Relaxed crystal structures

C2H6ON2 (P21/c), relaxed in r2SCAN+rVV10:
{"group": "P2_1/c", "cell": {"a": 4.641, "b": 7.09, "c": 10.23, "beta": 88.78}, "sites": [["C", "4e", 0.1633, -0.0204, 0.1485], ["C", "4e", 0.1998, 0.6679, 0.0447], ["H", "4e", -0.0298, 0.665, 0.068], ["H", "4e", 0.2272, 0.8324, 0.4382], ["H", "4e", 0.2113, 0.2603, 0.7319], ["H", "4e", 0.2972, 0.5407, 0.0847], ["H", "4e", 0.4694, 0.6264, 0.3133], ["H", "4e", 0.5381, 0.6428, 0.59], ["O", "4e", 0.1051, 0.4708, 0.3381], ["N", "4e", 0.3235, 0.6661, 0.6021], ["N", "4e", 0.3134, 0.1364, 0.1803]]}

H2SiCO (Cmc21), relaxed in r2SCAN+rVV10:
{"group": "Cmc2_1", "cell": {"a": 3.125, "b": 12.77, "c": 4.871}, "sites": [["Si", "4a", 0, 0.0713, 0.055], ["O", "4a", 0, 0.9615, 0.2304], ["C", "4a", 0, 0.6444, 0.133], ["H", "4a", 0, 0.6616, 0.3537], ["H", "4a", 0, 0.7195, 1.0243]]}

H2SiCO (I212121), relaxed in r2SCAN+rVV10:
{"group": "I2_12_12_1", "cell": {"a": 4.622, "b": 5.177, "c": 7.939}, "sites": [["Si", "4c", 0, 0.25, 0.1214], ["C", "4a", 0.1797, 0, 0.25], ["O", "4b", 0.25, 0.3816, 0], ["H", "8d", 0.3246, 0.1081, 0.334]]}

H4Si2C2OF2 (Imm2), relaxed in r2SCAN+rVV10:
{"group": "Imm2", "cell": {"a": 3.125, "b": 14.987, "c": 5.033}, "sites": [["O", "2a", 0, 0, 0], ["Si", "4d", 0, 0.1053, 0.9291], ["F", "4d", 0, 0.1129, 0.6095], ["C", "4d", 0, 0.6578, 0.5466], ["H", "4d", 0, 0.6542, 0.764], ["H", "4d", 0, 0.7285, 0.4912]]}

H2Si2C2O (P-3m1), relaxed in r2SCAN+rVV10:
{"group": "P-3m1", "cell": {"a": 3.098, "c": 8.066}, "sites": [["O", "1a", 0, 0, 0], ["Si", "2c", 0, 0, 0.2014], ["C", "2d", "1/3", "2/3", 0.2714], ["H", "2d", "1/3", "2/3", 0.408]]}

H2SiCO (P-62m), relaxed in r2SCAN+rVV10:
{"group": "P-62m", "cell": {"a": 7.454, "c": 3.119}, "sites": [["Si", "3f", 0.2332, 0, 0], ["O", "3f", 0.7951, 0, 0], ["C", "3g", 0.3683, 0, 0.5], ["H", "6k", 0.5253, 0.1343, 0.5]]}

H2SiCO (Pnma), relaxed in r2SCAN+rVV10:
{"group": "Pnma", "cell": {"a": 4.904, "b": 3.125, "c": 12.6}, "sites": [["Si", "4c", 0.7128, 0.25, 0.3222], ["O", "4c", 0.8909, 0.25, 0.2119], ["C", "4c", 0.7871, 0.75, 0.3966], ["H", "4c", 1.0049, 0.75, 0.4164], ["H", "4c", 0.6767, 0.75, 0.4723]]}

H2SiCO (P4/m), relaxed in r2SCAN+rVV10:
{"group": "P4/m", "cell": {"a": 8.012, "c": 3.118}, "sites": [["Si", "4j", 0.2482, 0.8642, 0], ["O", "4j", 0.2263, 0.0662, 0], ["C", "4k", 0.3585, 0.8036, 0.5], ["H", "4k", 0.4839, 0.8583, 0.5], ["H", "4k", 0.3745, 0.6677, 0.5]]}

H2SiCO (I4/m), no spin, relaxed in r2SCAN+rVV10:
{"group": "I4/m", "cell": {"a": 11.306, "c": 3.117}, "sites": [["H", "8h", 0.0085, 0.357, 0], ["H", "8h", 0.1596, 0.3171, 0], ["Si", "8h", 0.3053, 0.5476, 0], ["C", "8h", 0.0694, 0.2814, 0], ["O", "8h", 0.3575, 0.4134, 0]]}
